Relaxed structures from a DFT study of one N2 molecule in hydrogenated amorphous silicon carbide (SiC:H) with 42% H (modelled as Si40C44H60)

They can include metastable forms, forms that only their symmetry keeps from distorting, and reference structures, such as a clean host or a free molecule. Many lattices were held, and may come from another functional. Learned potentials proposed many of the starting structures, and made any amorphous part.

A cell of the film with one added N2 (44 C, 60 H, 2 N and 40 Si atoms), relaxed in r2SCAN+rVV10:
146
Lattice="11.2553 -0.079 0.1815 -0.0796 11.4437 -0.0946 0.1815 -0.0948 11.2771" pbc="T T T"
C 0.838 2.951 0.048
Si 0.45 6.738 0.035
H 6.143 7.72 0.102
C 2.057 5.849 0.338
C 6.673 2.779 0.369
C 1.741 0.051 0.605
H 9.635 5.524 0.571
H 1.83 8.81 0.68
H 3.303 3.52 0.88
Si 7.948 1.543 1.002
Si 1.96 4.137 0.984
H 2.761 6.417 0.954
H 4.392 9.979 1.001
C 9.419 2.769 1.085
H 4.504 1.646 1.208
H 6.443 3.467 1.197
Si 8.889 7.943 1.159
Si 11.064 11.212 1.201
H 7.642 5.759 1.305
Si 11.055 2.003 1.563
C 10.752 7.604 1.551
C 8.086 9.639 1.622
H 9.037 3.629 1.651
H 0.019 8.58 1.712
H 7.023 9.383 1.757
C 7.889 6.577 1.994
C 4.241 1.375 2.232
Si 2.423 0.701 2.257
H 10.738 6.926 2.418
H 6.941 6.961 2.381
H 5.452 10.333 2.511
C 7.455 0.917 2.771
C 0.92 1.82 2.824
H 4.072 4.15 2.769
C 1.524 4.592 2.777
H 0.472 4.934 2.753
H 8.434 6.147 2.844
N 4.324 7.774 2.94
Si 5.596 0.305 3.04
Si 8.547 10.847 3.032
C 10.488 10.761 2.984
H 2.119 5.468 3.053
Si 4.345 2.847 3.423
H 8.614 3.374 3.536
N 3.414 7.787 3.581
H 9.715 8.113 3.822
H 2.159 10.038 3.785
C 2.07 11.128 3.762
Si 1.488 3.14 3.919
Si 0.417 0.472 4.004
Si 7.596 2.377 3.951
Si 10.201 9.419 4.335
C 5.917 3.08 4.355
H 6.123 5.851 4.353
H 7.028 8.163 4.628
C 3.046 2.423 4.702
C 5.08 0.283 4.87
C 8.687 10.36 4.87
Si 3.205 0.542 5.121
H 9.844 4.656 5.11
H 3.338 5.388 5.132
H 5.266 10.741 5.161
Si 5.783 4.72 5.256
H 0.926 8.541 5.364
Si 5.91 1.752 5.72
C 7.857 1.818 5.725
Si 0.143 3.049 5.748
Si 7.665 9.033 5.66
H 10.273 6.604 5.798
C 11.249 8.97 5.832
C 11.015 1.04 5.927
C 3.997 4.939 5.89
Si 9.151 0.45 6.096
C 9.936 4.125 6.064
H 0.269 9.952 6.205
Si 3.289 3.248 6.331
H 4.463 8.267 6.543
Si 8.325 3.413 6.645
H 6.278 10.917 6.645
H 4.055 5.662 6.708
C 6.864 4.707 6.797
H 10.207 4.882 6.808
Si 10.26 7.664 6.835
C 6.612 9.908 6.833
C 2.621 0.22 6.941
H 2.556 8.946 6.909
C 1.521 3.039 7.098
C 8.457 8.06 7.133
C 4.834 2.324 7.171
Si 1.077 1.184 7.273
H 2.852 7.102 7.51
Si 5.293 8.952 7.568
Si 7.352 6.453 7.73
H 0.231 6.058 7.846
C 8.82 0.003 7.893
Si 2.681 10.054 7.873
H 8.706 2.899 7.985
H 1.301 3.577 8.031
Si 4.027 0.833 8.06
Si 5.832 3.652 8.09
Si 7.924 9.807 8.117
H 7.971 0.648 8.188
H 2.42 5.696 8.415
C 11.024 6.915 8.399
H 10.527 9.738 8.435
C 4.446 10.446 8.405
H 9.634 0.297 8.545
C 2.775 6.733 8.54
C 5.973 7.483 8.634
H 8.448 4.44 8.729
H 6.809 2.871 8.889
C 0.547 0.814 9.062
C 8.253 5.461 9.05
H 3.068 2.631 9.175
C 4.864 4.656 9.345
Si 4.514 6.493 9.307
Si 1.248 7.656 9.253
H 10.891 1.315 9.436
C 1.644 9.516 9.373
H 3.889 4.184 9.497
Si 11.309 10.41 9.506
C 3.356 1.665 9.616
H 10.203 3.029 9.579
Si 9.731 6.311 9.688
H 7.62 5.38 9.948
C 7.218 9.91 9.924
Si 5.407 10.548 10.012
H 9.336 8.569 10.082
Si 7.058 8.074 10.17
H 4.163 1.908 10.312
H 5.392 4.478 10.294
H 5.616 0.523 10.492
Si 1.757 1.329 10.495
C 8.862 7.702 10.537
H 2.672 5.71 10.618
H 4.423 6.863 10.731
H 7.345 3.268 10.861
Si 10.634 3.48 10.931
C 10.546 5.314 11.034
H 4.522 8.573 11.134
Si 2.486 9.818 11.073
C 10.319 10.31 11.074
H 5.919 2.309 11.241
C 4.339 9.65 11.233
H 10.471 9.248 11.29
Si 8.43 10.615 11.292

A cell of the film with one added N2 (44 C, 60 H, 2 N and 40 Si atoms), relaxed in r2SCAN+rVV10:
146
Lattice="11.2553 -0.079 0.1815 -0.0796 11.4437 -0.0946 0.1815 -0.0948 11.2771" pbc="T T T"
C 0.779 2.994 0.036
Si 0.357 6.776 0.02
C 1.975 5.907 0.33
C 6.594 2.829 0.387
H 9.55 5.55 0.541
C 1.669 0.094 0.589
H 1.758 8.857 0.671
H 3.273 3.581 0.801
Si 7.868 1.571 0.982
Si 1.925 4.181 0.953
H 2.664 6.483 0.957
H 4.333 10.008 0.973
C 9.348 2.792 1.054
Si 8.763 7.974 1.099
H 4.442 1.659 1.186
H 6.37 3.494 1.236
Si 10.995 11.253 1.18
H 6.625 6.786 1.373
Si 10.99 2.046 1.549
C 10.622 7.635 1.515
H 8.965 3.655 1.614
C 8.001 9.674 1.581
H 7.916 5.651 1.741
H 6.933 9.441 1.722
C 7.604 6.695 1.847
H 11.117 8.548 1.853
Si 2.354 0.739 2.238
C 4.176 1.39 2.209
H 10.628 6.966 2.386
H 5.352 10.328 2.512
C 7.371 0.913 2.744
H 4.048 4.154 2.725
H 0.558 5.084 2.738
C 0.849 1.867 2.814
C 1.561 4.635 2.763
H 7.452 6.892 2.91
Si 5.519 0.307 3.019
H 2.251 5.441 3.028
C 10.422 10.798 2.961
Si 8.477 10.864 3.001
Si 4.292 2.861 3.4
H 8.604 3.255 3.471
N 9.61 5.254 3.572
H 2.097 10.067 3.743
C 2.003 11.158 3.735
H 9.683 8.151 3.802
Si 7.536 2.36 3.929
Si 1.423 3.191 3.902
Si 0.355 0.509 3.985
C 5.867 3.095 4.335
N 8.909 5.76 4.273
Si 10.149 9.459 4.318
H 6.05 5.874 4.353
H 6.957 8.198 4.592
C 2.981 2.447 4.679
C 8.626 10.384 4.841
C 5.015 0.305 4.852
Si 3.14 0.566 5.099
H 3.286 5.396 5.115
H 5.19 10.76 5.14
Si 5.726 4.731 5.245
H 0.871 8.606 5.376
Si 7.605 9.054 5.627
Si 5.857 1.767 5.704
C 7.811 1.835 5.704
Si 0.104 3.073 5.782
H 10.338 6.645 5.831
C 11.187 9.029 5.829
C 10.968 1.065 5.91
C 3.941 4.95 5.876
Si 9.103 0.472 6.068
H 10.037 5.028 6.062
H 0.197 10.02 6.193
Si 3.247 3.256 6.312
H 4.388 8.327 6.475
C 9.963 4.063 6.557
H 6.23 10.947 6.603
Si 8.233 3.386 6.722
H 3.996 5.676 6.692
C 6.793 4.711 6.796
Si 10.211 7.717 6.84
C 6.554 9.936 6.796
C 2.561 0.231 6.917
H 2.477 8.964 6.904
C 1.515 3.038 7.088
C 8.393 8.069 7.093
C 4.784 2.333 7.151
Si 1.031 1.2 7.26
H 2.748 7.161 7.482
Si 5.222 8.986 7.514
H 10.217 4.258 7.608
Si 7.277 6.463 7.702
H 0.156 6.12 7.825
C 8.772 0.02 7.858
Si 2.613 10.077 7.858
Si 3.963 0.85 8.037
H 1.282 3.598 8.004
H 8.381 2.784 8.069
Si 5.725 3.683 8.092
Si 7.861 9.838 8.078
H 7.922 0.661 8.153
H 2.328 5.751 8.384
C 10.948 6.965 8.401
H 10.466 9.772 8.42
C 4.383 10.466 8.373
H 9.58 0.312 8.518
C 2.682 6.787 8.511
C 5.891 7.513 8.57
H 8.309 4.441 8.776
C 0.484 0.849 9.046
H 6.636 2.939 8.982
C 8.153 5.482 9.054
H 3.019 2.651 9.158
Si 1.167 7.702 9.249
H 3.687 4.279 9.332
C 4.697 4.697 9.285
Si 4.424 6.543 9.262
H 10.829 1.355 9.405
C 1.575 9.558 9.364
Si 11.243 10.448 9.492
C 3.296 1.684 9.596
H 10.146 3.056 9.556
Si 9.645 6.338 9.662
C 7.152 9.961 9.873
H 7.526 5.455 9.961
H 9.259 8.604 10.037
Si 5.342 10.589 9.976
Si 6.974 8.128 10.091
H 4.106 1.92 10.291
H 5.133 4.457 10.266
H 5.561 0.567 10.446
Si 1.694 1.367 10.479
C 8.768 7.74 10.482
H 2.597 5.794 10.613
H 4.351 6.914 10.687
H 7.261 3.341 10.895
Si 10.569 3.512 10.909
C 10.466 5.345 11.007
H 4.443 8.623 11.084
Si 2.417 9.863 11.06
C 10.245 10.349 11.054
C 4.271 9.7 11.203
H 5.836 2.373 11.254
H 6.188 7.737 11.271
H 10.39 9.286 11.271
Si 8.354 10.654 11.257

A cell of the film with one added N2 (44 C, 60 H, 2 N and 40 Si atoms), relaxed in r2SCAN+rVV10:
146
Lattice="11.3069 0.6532 0.2007 0.643 11.8084 0.0345 0.1989 0.0314 11.1319" pbc="T T T"
Si 8.928 5.261 0.34
C 3.974 2.857 0.401
H 11.119 6.172 0.527
H 3.044 10.392 0.491
H 3.58 1.864 0.625
C 10.315 12.183 0.557
H 1.616 6.107 0.699
Si 9.073 2.151 0.798
C 7.15 2.277 0.763
Si 5.669 5.456 0.921
H 5.384 6.924 0.913
Si 1.451 8.524 0.89
C 10.848 9.273 1.059
Si 6.551 0.582 1.229
C 10.318 6.091 1.273
H 1.533 4.372 1.464
C 7.42 5.142 1.598
H 5.54 10.251 1.646
H 5.203 0.708 1.8
Si 3.959 4.063 1.815
C 8.181 8.25 1.852
Si 10.066 7.821 2.038
Si 10.062 10.932 2.004
H 10.702 5.44 2.065
H 2.969 1.106 2.252
Si 7.473 3.369 2.269
C 2.202 4.509 2.316
C 9.257 2.845 2.517
C 8.218 11.421 2.533
H 10.047 3.588 2.616
C 2.142 8.517 2.617
H 2.1 5.52 2.71
Si 7.547 6.652 2.672
C 5.621 9.977 2.708
H 2.805 7.662 2.803
H 5.021 9.07 2.798
H 2.726 9.428 2.793
Si 7.493 9.735 3.007
H 1.883 3.81 3.097
C 3.487 1.12 3.214
H 9.311 2.132 3.337
H 0.437 6.187 3.272
N 0.489 1.309 3.376
Si 4.641 2.63 3.451
H 5.325 5.87 3.482
C 6.539 2.504 3.592
H 8.665 6.424 3.635
H 5.392 7.616 3.639
C 5.991 6.711 3.721
C 10.999 7.592 3.776
Si 0.718 8.524 3.805
C 10.886 10.649 3.759
Si 4.854 11.301 3.832
H 2.716 1.323 3.97
H 11.512 11.518 4.01
Si 7.091 0.749 4.058
N 0.235 1.331 4.46
H 8.074 4.903 4.559
H 3.783 10.593 4.605
H 3.293 5.628 4.809
C 8.031 9.649 4.911
H 0.956 4.141 4.985
C 6.145 11.933 4.989
H 9.284 1.314 5.174
C 4.516 3.22 5.215
H 1.294 8.675 5.171
Si 9.636 10.681 5.219
Si 6.413 3.359 5.251
C 8.456 0.62 5.352
C 7.478 4.855 5.485
Si 6.596 6.496 5.464
Si 10.391 7.17 5.605
H 1.58 2.748 5.833
Si 3.278 4.48 5.767
Si 8.278 8.029 5.837
C 1.514 3.841 5.883
Si 6.709 10.515 6.041
Si 4.884 1.536 6.062
H 9.475 3.337 6.128
H 2.608 0.731 6.296
H 11.46 7.904 6.327
H 5.616 9.522 6.292
H 5.479 6.569 6.439
C 6.541 2.145 6.634
Si 8.815 4.523 6.753
C 3.39 0.981 7.026
H 10.926 9.508 7.012
C 10.212 10.335 7
H 0.779 11.726 7.028
Si 7.776 0.851 7.104
H 3.656 5.069 7.074
C 10.174 5.812 7.069
H 11.105 2.527 7.285
Si 0.425 4.179 7.391
H 2.651 7.997 7.483
H 2.986 1.758 7.683
C 8.351 8.145 7.709
C 7.423 11.151 7.689
H 4.194 11.888 7.651
H 5.459 4.278 7.819
Si 11.052 11.661 8.017
Si 6.417 3.173 8.069
Si 8.743 9.86 8.132
C 11.102 3.161 8.175
H 7.378 7.915 8.155
H 11.502 8.425 8.237
H 6.531 6.262 8.31
C 8.061 4.006 8.383
H 3.182 10.609 8.499
H 0.548 2.068 8.644
Si 9.657 7.013 8.55
C 2.758 7.908 8.577
C 9.005 1.002 8.684
H 2.481 4.3 8.746
C 1.514 4.816 8.84
H 3.816 7.677 8.77
H 4.6 2.163 9.027
Si 9.454 2.916 9.055
C 5.662 1.976 9.248
C 11.215 7.894 9.159
Si 6.483 11.923 9.223
Si 7.293 5.474 9.303
Si 2.366 9.641 9.258
H 5.143 11.29 9.344
Si 1.618 6.623 9.351
C 11.871 10.791 9.432
H 1.032 4.369 9.729
H 5.011 4.901 9.862
C 9.134 9.775 9.973
C 8.62 6.536 10.126
Si 10.862 9.369 10.236
H 0.88 0.774 10.295
Si 9.186 11.643 10.313
C 5.968 4.738 10.382
H 3.594 3.278 10.681
H 6.715 8.547 10.691
Si 0.916 11.263 10.672
Si 5.917 2.883 10.822
C 9.796 3.569 10.812
C 7.373 11.573 10.796
H 10.892 3.673 10.893
Si 8.168 8.334 10.962
H 7.185 10.519 10.997
C 2.335 10.063 11.127
C 2.121 6.931 11.151
H 3.227 6.919 11.165

A cell of the film with one added N2 (44 C, 60 H, 2 N and 40 Si atoms), relaxed in r2SCAN+rVV10:
146
Lattice="11.3069 0.6532 0.2007 0.643 11.8084 0.0345 0.1989 0.0314 11.1319" pbc="T T T"
Si 8.935 5.259 0.345
C 3.966 2.877 0.408
H 11.134 6.165 0.533
H 3.043 10.413 0.456
C 10.317 12.185 0.545
H 3.572 1.882 0.617
H 1.621 6.129 0.688
Si 9.068 2.153 0.799
C 7.147 2.277 0.773
Si 5.691 5.446 0.938
H 5.4 6.912 0.933
Si 1.455 8.541 0.873
C 10.853 9.278 1.052
Si 6.554 0.579 1.233
N 0.991 2.057 1.261
C 10.33 6.09 1.275
H 1.563 4.563 1.563
C 7.44 5.132 1.613
H 5.535 10.264 1.662
H 5.209 0.704 1.806
Si 3.975 4.068 1.835
C 8.189 8.246 1.852
N 0.734 1.255 1.99
Si 10.077 7.826 2.035
Si 10.07 10.942 2
H 10.708 5.441 2.073
H 3.14 1.001 2.168
Si 7.474 3.355 2.292
C 2.275 4.65 2.383
C 9.257 2.831 2.533
C 8.222 11.421 2.535
H 10.021 3.601 2.63
C 2.148 8.559 2.601
Si 7.558 6.649 2.68
C 5.625 9.972 2.719
H 2.283 5.672 2.763
H 2.837 7.727 2.793
H 5.029 9.06 2.796
H 2.709 9.488 2.764
Si 7.499 9.732 3.007
C 3.481 1.078 3.198
H 1.923 3.996 3.187
H 9.374 2.11 3.342
H 0.461 6.221 3.266
Si 4.62 2.603 3.461
H 5.33 5.871 3.483
C 6.522 2.491 3.601
H 8.674 6.428 3.649
H 5.402 7.618 3.638
C 5.997 6.711 3.723
H 2.586 1.281 3.81
C 11.011 7.616 3.77
Si 0.729 8.555 3.797
C 10.902 10.686 3.755
Si 4.856 11.28 3.862
H 11.513 11.575 3.997
Si 7.092 0.745 4.065
H 8.056 4.89 4.557
H 3.799 10.567 4.646
H 3.311 5.625 4.888
C 8.041 9.645 4.908
H 0.938 4.266 4.984
C 6.153 11.921 5.003
H 9.291 1.314 5.172
C 4.498 3.192 5.222
H 1.307 8.69 5.164
Si 9.642 10.685 5.213
Si 6.395 3.348 5.258
C 8.46 0.623 5.357
C 7.464 4.846 5.486
Si 6.597 6.495 5.467
Si 10.401 7.174 5.601
H 1.459 2.753 5.685
C 1.472 3.84 5.844
Si 3.258 4.436 5.792
Si 8.286 8.025 5.835
Si 6.72 10.504 6.047
Si 4.881 1.518 6.074
H 9.469 3.333 6.125
H 2.604 0.732 6.294
H 11.482 7.89 6.325
H 5.634 9.503 6.296
H 5.479 6.574 6.443
C 6.534 2.139 6.644
Si 8.807 4.518 6.749
C 3.38 0.979 7.032
H 10.923 9.503 7.006
C 10.207 10.327 6.992
H 0.768 11.721 7.012
Si 7.774 0.849 7.107
H 3.62 4.971 7.125
C 10.164 5.808 7.064
H 11.097 2.514 7.286
Si 0.412 4.168 7.379
H 2.643 7.986 7.46
H 2.977 1.773 7.672
C 8.348 8.14 7.708
C 7.425 11.148 7.695
H 4.167 11.894 7.673
H 5.457 4.277 7.829
Si 11.044 11.651 8.007
Si 6.412 3.17 8.078
H 7.373 7.909 8.149
Si 8.741 9.854 8.133
C 11.095 3.155 8.171
H 11.491 8.419 8.233
H 6.53 6.259 8.318
C 8.057 4.002 8.383
Si 9.652 7.005 8.548
H 3.163 10.598 8.456
H 0.543 2.067 8.641
C 2.752 7.898 8.553
C 9.003 0.997 8.683
H 3.811 7.667 8.744
H 2.452 4.272 8.766
C 1.495 4.809 8.834
H 4.595 2.161 9.037
Si 9.448 2.911 9.055
C 11.208 7.884 9.154
Si 2.359 9.632 9.23
Si 6.48 11.92 9.228
C 5.656 1.973 9.26
Si 7.295 5.47 9.308
Si 1.614 6.618 9.338
H 5.141 11.284 9.347
C 11.86 10.766 9.411
H 0.987 4.38 9.718
H 5.016 4.91 9.882
C 9.13 9.77 9.972
C 8.621 6.532 10.13
H 0.845 0.747 10.174
Si 10.857 9.359 10.229
Si 9.183 11.639 10.31
C 5.976 4.739 10.393
Si 0.902 11.253 10.627
H 3.59 3.303 10.687
H 6.714 8.541 10.698
Si 5.915 2.887 10.832
C 9.792 3.567 10.81
C 7.372 11.57 10.8
H 10.887 3.672 10.878
Si 8.167 8.329 10.964
H 7.186 10.515 11.002
C 2.126 6.947 11.134
H 3.231 6.932 11.145
C 2.335 10.077 11.095

A cell of the film with one added N2 (44 C, 60 H, 2 N and 40 Si atoms), relaxed in r2SCAN+rVV10:
146
Lattice="11.3069 0.6532 0.2007 0.643 11.8084 0.0345 0.1989 0.0314 11.1319" pbc="T T T"
Si 8.971 5.224 0.363
C 4.069 2.938 0.518
H 3.001 10.347 0.524
H 11.167 6.143 0.577
C 10.278 12.115 0.578
H 1.651 6.078 0.701
H 3.675 1.985 0.842
Si 9.099 2.101 0.815
C 7.188 2.244 0.794
H 5.508 6.937 0.932
Si 1.439 8.487 0.896
Si 5.747 5.463 0.952
C 10.844 9.228 1.07
Si 6.561 0.553 1.245
C 10.352 6.057 1.304
H 1.617 4.386 1.487
C 7.482 5.102 1.639
H 5.534 10.227 1.666
H 5.217 0.695 1.824
Si 4.039 4.149 1.908
C 8.19 8.216 1.869
Si 10.048 10.889 2.023
H 10.72 5.409 2.106
Si 10.076 7.788 2.058
H 3.02 1.06 2.223
Si 7.531 3.324 2.31
C 2.258 4.559 2.354
C 9.327 2.775 2.54
H 10.123 3.516 2.624
C 2.15 8.498 2.617
C 8.214 11.386 2.555
H 2.115 5.573 2.726
Si 7.58 6.621 2.706
C 5.615 9.957 2.729
H 2.814 7.645 2.807
H 5.006 9.056 2.826
H 2.737 9.411 2.775
Si 7.49 9.703 3.026
H 1.937 3.865 3.139
C 3.462 1.113 3.222
H 0.458 6.189 3.29
H 9.42 2.054 3.353
Si 4.648 2.619 3.486
H 5.346 5.856 3.509
C 6.557 2.477 3.618
H 8.695 6.415 3.679
C 6.019 6.69 3.746
H 5.434 7.603 3.655
C 11.012 7.587 3.794
Si 0.734 8.522 3.815
C 10.905 10.649 3.764
H 2.619 1.313 3.907
Si 4.854 11.293 3.852
H 11.511 11.545 3.997
Si 7.106 0.721 4.074
H 8.082 4.874 4.581
H 3.793 10.583 4.634
H 3.331 5.589 4.856
C 8.046 9.617 4.923
H 0.967 4.248 4.99
C 6.164 11.908 5
H 9.316 1.281 5.16
H 1.314 8.669 5.179
Si 9.652 10.655 5.226
C 4.533 3.179 5.253
Si 6.427 3.328 5.28
C 8.483 0.598 5.36
C 7.488 4.827 5.51
Si 6.613 6.47 5.49
Si 10.412 7.147 5.622
H 1.49 2.735 5.688
Si 3.284 4.425 5.795
C 1.5 3.821 5.851
Si 8.297 8 5.854
Si 4.908 1.498 6.082
H 9.488 3.306 6.133
Si 6.73 10.489 6.051
H 2.661 0.65 6.227
H 11.497 7.862 6.342
H 5.637 9.501 6.315
H 5.492 6.547 6.463
C 6.561 2.113 6.663
Si 8.833 4.49 6.767
C 3.388 0.95 6.994
H 10.953 9.478 7.011
C 10.23 10.296 7.002
Si 7.81 0.826 7.111
H 3.638 4.995 7.117
C 10.187 5.78 7.076
H 0.796 11.684 7.052
H 11.108 2.489 7.28
Si 0.437 4.139 7.386
H 2.654 7.972 7.488
H 2.936 1.764 7.565
C 8.365 8.11 7.724
C 7.466 11.129 7.686
H 4.163 11.893 7.679
H 5.492 4.25 7.852
Si 11.059 11.617 8.03
Si 6.45 3.143 8.099
Si 8.764 9.824 8.139
C 11.12 3.121 8.171
H 7.391 7.887 8.171
H 6.571 6.227 8.322
H 11.507 8.391 8.251
C 8.094 3.972 8.402
H 3.164 10.57 8.501
H 0.578 2.028 8.625
Si 9.672 6.973 8.561
C 2.762 7.875 8.58
C 9.023 0.965 8.703
H 2.476 4.241 8.777
C 1.519 4.777 8.842
H 3.823 7.65 8.771
H 4.643 2.173 9.039
Si 9.483 2.877 9.072
C 11.223 7.849 9.166
H 5.223 11.185 9.228
Si 6.522 11.893 9.212
C 5.692 1.957 9.29
Si 7.33 5.444 9.321
Si 2.355 9.602 9.268
Si 1.629 6.584 9.352
C 11.855 10.72 9.436
H 1.008 4.345 9.723
N 2.646 1.304 9.906
H 5.054 4.893 9.908
C 9.132 9.734 9.984
C 8.651 6.5 10.148
Si 10.855 9.312 10.245
H 0.62 0.735 10.251
Si 9.178 11.595 10.331
C 6.017 4.731 10.416
N 3.185 0.585 10.564
H 6.726 8.502 10.698
Si 0.841 11.189 10.677
H 3.643 3.311 10.811
C 9.831 3.523 10.83
C 7.364 11.537 10.811
Si 5.963 2.881 10.866
H 10.927 3.623 10.911
Si 8.177 8.293 10.977
H 7.173 10.483 11.012
C 2.304 10.037 11.135
C 2.136 6.906 11.15
H 3.242 6.915 11.159

A cell of the film with one added N2 (44 C, 60 H, 2 N and 40 Si atoms), relaxed in r2SCAN+rVV10:
146
Lattice="11.3069 0.6532 0.2007 0.643 11.8084 0.0345 0.1989 0.0314 11.1319" pbc="T T T"
C 3.993 2.891 0.443
Si 8.95 5.285 0.393
H 3.062 10.386 0.429
H 11.156 6.192 0.594
C 10.316 12.205 0.592
H 3.596 1.897 0.653
H 1.724 6.113 0.657
Si 9.093 2.174 0.842
C 7.171 2.304 0.816
Si 1.463 8.541 0.89
Si 5.693 5.482 0.995
H 5.402 6.947 1.002
C 10.86 9.298 1.095
Si 6.554 0.613 1.276
C 10.346 6.115 1.329
H 1.551 4.407 1.457
C 7.452 5.16 1.662
H 5.558 10.282 1.683
H 5.215 0.75 1.867
Si 3.965 4.088 1.862
C 8.238 8.269 1.946
Si 10.071 10.966 2.045
H 10.717 5.46 2.124
Si 10.106 7.846 2.102
H 3.006 1.081 2.226
Si 7.506 3.383 2.333
C 2.202 4.552 2.323
C 9.302 2.844 2.572
C 2.154 8.553 2.622
C 8.225 11.448 2.575
H 10.091 3.591 2.665
H 2.097 5.57 2.696
Si 7.586 6.667 2.743
C 5.633 10.001 2.745
H 2.813 7.697 2.822
H 5.032 9.093 2.822
H 2.752 9.461 2.771
H 1.858 3.867 3.106
Si 7.507 9.761 3.058
C 3.434 1.122 3.231
H 0.493 6.246 3.343
H 9.399 2.116 3.378
Si 4.611 2.634 3.488
H 5.345 5.907 3.526
C 6.526 2.532 3.633
H 8.697 6.418 3.711
H 5.428 7.656 3.664
C 6.014 6.745 3.767
C 11.037 7.641 3.829
Si 0.746 8.586 3.836
C 10.906 10.712 3.803
H 2.585 1.317 3.91
Si 4.844 11.32 3.87
H 11.512 11.606 4.046
Si 7.088 0.781 4.099
H 8.047 4.928 4.606
H 3.797 10.594 4.656
H 3.271 5.628 4.829
H 0.913 4.261 4.996
C 8.037 9.685 4.955
C 6.141 11.967 5.017
H 9.277 1.355 5.223
C 4.49 3.227 5.249
H 1.338 8.731 5.197
Si 6.386 3.386 5.289
Si 9.637 10.719 5.261
C 8.45 0.656 5.399
C 7.453 4.882 5.534
Si 6.596 6.536 5.515
Si 10.405 7.215 5.648
H 1.461 2.77 5.722
Si 3.237 4.475 5.782
C 1.457 3.859 5.863
Si 8.289 8.064 5.876
Si 4.87 1.556 6.101
Si 6.701 10.547 6.067
H 9.461 3.371 6.163
H 2.578 0.829 6.298
H 5.605 9.554 6.266
H 11.475 7.939 6.383
H 5.477 6.624 6.488
C 6.521 2.179 6.678
Si 8.803 4.558 6.789
C 3.372 0.981 7.041
C 10.186 10.363 7.045
Si 7.753 0.883 7.147
H 3.6 5.063 7.093
C 10.161 5.844 7.102
H 10.905 9.542 7.064
H 11.076 2.536 7.314
H 12.048 12.408 7.253
Si 0.401 4.189 7.401
H 2.195 8.055 7.396
H 4.152 11.832 7.577
C 8.354 8.168 7.748
C 7.393 11.181 7.735
H 2.999 1.706 7.773
H 5.462 4.337 7.853
Si 6.417 3.227 8.102
Si 11.015 11.694 8.052
C 11.084 3.176 8.199
H 7.384 7.906 8.171
Si 8.715 9.885 8.185
H 3.62 7.661 8.332
H 11.428 8.453 8.288
C 8.062 4.047 8.425
H 6.539 6.289 8.364
C 2.569 7.93 8.427
H 3.121 10.621 8.466
Si 9.637 7.034 8.595
C 8.979 1.034 8.726
H 0.538 2.086 8.662
H 2.458 4.331 8.762
C 1.484 4.833 8.847
N 5.453 8.764 8.803
H 4.618 2.231 9.085
Si 9.443 2.944 9.095
C 11.164 7.917 9.21
Si 2.305 9.648 9.219
C 5.683 2.047 9.293
Si 1.567 6.641 9.339
Si 6.465 12.003 9.265
Si 7.298 5.508 9.363
H 5.084 11.485 9.372
C 11.826 10.819 9.457
H 1.001 4.383 9.734
N 5.105 9.041 9.825
H 5.02 4.938 9.935
C 9.108 9.805 10.031
C 8.625 6.561 10.188
H 0.871 0.792 10.309
Si 10.838 9.396 10.281
C 5.981 4.782 10.448
Si 9.165 11.673 10.359
H 3.622 3.318 10.719
Si 0.909 11.28 10.688
C 7.343 11.611 10.836
Si 5.941 2.929 10.877
C 9.807 3.593 10.852
H 10.904 3.695 10.918
H 6.77 8.546 10.987
H 7.154 10.554 11.027
C 2.152 6.968 11.115
H 3.257 7.011 11.071
Si 8.218 8.35 11.076
C 2.332 10.067 11.1
